Relaxed structures: KTaO3/K0.5Na0.5Ta0.25Sb0.75O3 on SrTiO3(001)

Each layer is strained to the substrate's lattice, and an alloy is one ordered cell. In a superlattice, the layers' middles were held while the interfaces relaxed.

Bulk K0.5Na0.5Ta0.25Sb0.75O3, strained in its (001) plane, started from a⁻a⁻c⁻ tilts (K0.5Na0.5Ta0.25Sb0.75O3), relaxed in r2SCAN:
{"group": "P-1", "cell": {"a": 5.524, "b": 5.524, "c": 7.873, "alpha": 90.01, "beta": 90.06, "gamma": 90.0}, "sites": [["K", "2i", 0.0073, 0.5029, 0.2481], ["Na", "2i", 0.4908, 0.9939, 0.7492], ["O", "2i", 0.0255, 0.9753, 0.7494], ["O", "2i", 0.2213, 0.2789, 0.5076], ["O", "2i", 0.2385, 0.2621, 0.9938], ["O", "2i", 0.2686, 0.7672, 0.0255], ["O", "2i", 0.2866, 0.7861, 0.4686], ["O", "2i", 0.4825, 0.5487, 0.7494], ["Sb", "1b", 0, 0, 0.5], ["Sb", "1e", 0.5, 0.5, 0], ["Sb", "1h", 0.5, 0.5, 0.5], ["Ta", "1a", 0, 0, 0]]}

A superlattice of the two layers (18 K, 6 Na, 72 O, 8 Sb and 16 Ta atoms), relaxed in r2SCAN:
120
Lattice="5.524 0 0 0 5.524 0 -0.0041 0.0217 47.7896" pbc="T T T"
O 4.163 4.127 0.057
K 2.782 5.501 1.929
O 0.089 0.109 1.968
Na 0.037 2.716 1.989
O 2.63 2.705 1.971
O 4.366 3.929 3.733
O 3.975 1.211 3.896
Sb 2.773 2.767 3.94
Sb 0.001 5.524 3.934
O 1.557 4.315 3.967
O 1.173 1.6 4.13
K 2.745 0.043 5.92
Na 5.488 2.812 5.89
O 3.011 2.86 5.902
O 5.404 5.398 5.899
O 1.284 1.492 7.672
O 1.447 4.214 7.823
Ta 5.523 0.008 7.872
O 4.074 1.325 7.921
Sb 2.761 2.77 7.872
O 4.237 4.048 8.073
O 0.135 0.15 9.845
Na 0.032 2.721 9.846
O 2.491 2.675 9.845
K 2.776 5.493 9.825
O 4.34 3.953 11.561
O 3.981 1.234 11.748
Sb 5.522 0.012 11.808
Sb 2.76 2.774 11.808
O 1.538 4.313 11.868
O 1.179 1.595 12.055
K 2.743 0.054 13.792
Na 5.488 2.827 13.77
O 3.028 2.872 13.772
O 5.385 5.397 13.772
O 1.286 1.498 15.56
Ta 5.521 0.015 15.749
Sb 2.763 2.778 15.745
O 1.448 4.223 15.704
O 4.075 1.332 15.788
O 4.238 4.055 15.939
O 0.108 0.144 17.725
Na 0.037 2.737 17.735
O 2.527 2.691 17.722
K 2.777 5.507 17.704
O 4.354 3.943 19.511
Sb 5.521 0.022 19.697
O 3.962 1.228 19.67
Sb 2.75 2.78 19.69
O 1.552 4.341 19.728
O 1.153 1.622 19.885
Na 5.483 2.824 21.644
K 2.741 0.043 21.707
O 2.883 2.84 21.665
O 5.442 5.443 21.667
O 1.359 1.422 23.588
Ta 5.512 0.02 23.658
O 4.142 1.407 23.669
Ta 2.76 2.789 23.656
O 1.373 4.162 23.65
O 4.137 4.168 23.727
O 0.022 0.039 25.666
K 2.758 0.022 25.667
O 2.735 2.764 25.664
K 5.519 2.784 25.663
Ta -0.002 0.023 27.678
O 1.378 1.402 27.694
O 4.14 1.403 27.676
Ta 2.757 2.782 27.677
O 1.377 4.164 27.68
O 4.139 4.165 27.662
K 2.758 0.021 29.69
O 5.516 0.018 29.69
O 2.763 2.787 29.69
K 5.52 2.784 29.69
Ta 5.52 0.022 31.703
O 1.375 1.405 31.702
O 4.137 1.401 31.704
Ta 2.758 2.784 31.703
O 1.379 4.167 31.702
O 4.141 4.163 31.704
O -0.003 0.022 33.714
K 2.758 0.022 33.714
O 2.757 2.784 33.714
K 5.52 2.784 33.714
Ta 5.52 0.022 35.724
O 1.375 1.405 35.725
O 4.137 1.401 35.724
Ta 2.758 2.784 35.724
O 1.379 4.167 35.725
O 4.141 4.163 35.724
K 2.758 0.022 37.735
O 5.519 0.022 37.735
O 2.759 2.784 37.735
K 5.52 2.784 37.735
Ta -0.003 0.022 39.743
O 1.377 1.403 39.74
O 4.139 1.403 39.744
Ta 2.758 2.784 39.744
O 1.377 4.165 39.743
O 4.139 4.165 39.747
O 0.003 0.027 41.752
K 2.758 0.022 41.752
K -0.004 2.784 41.752
O 2.752 2.78 41.752
O 4.139 4.166 43.742
Ta 5.519 0.021 43.76
O 1.378 1.403 43.778
O 4.14 1.404 43.757
Ta 2.76 2.785 43.761
O 1.377 4.165 43.763
K 2.76 0.021 45.767
K -0.001 2.782 45.771
O 2.785 2.805 45.769
O 5.493 5.528 45.768
O 1.383 1.401 47.698
O 4.15 1.411 47.783
Ta 2.757 2.774 47.775
O 1.378 4.163 47.758
Ta 0.005 5.544 47.771
